Relaxed crystal structures

CsNa2Sb (Pmmn), relaxed in r2SCAN:
{"group": "Pmmn", "origin": 2, "cell": {"a": 5.4, "b": 7.615, "c": 7.634}, "sites": [["Cs", "2a", 0.25, 0.25, 0.0878], ["Na", "4e", 0.25, 0.0399, 0.6056], ["Sb", "2b", 0.25, 0.75, 0.3088]]}

Ga2SbAs (P-4m2), relaxed in r2SCAN:
{"group": "P-4m2", "cell": {"a": 4.175, "c": 5.902}, "sites": [["As", "1a", 0, 0, 0], ["Sb", "1c", 0.5, 0.5, 0.5], ["Ga", "2g", 0, 0.5, 0.2328]]}

GaGe2Sb (Pmn21), relaxed in r2SCAN:
{"group": "Pmn2_1", "cell": {"a": 4.168, "b": 8.386, "c": 5.902}, "sites": [["Ga", "2a", 0, 0.1421, 0], ["Sb", "2a", 0, 0.8696, 0.7696], ["Ge", "2a", 0, 0.6076, 0.0228], ["Ge", "2a", 0, 0.3797, 0.7573]]}
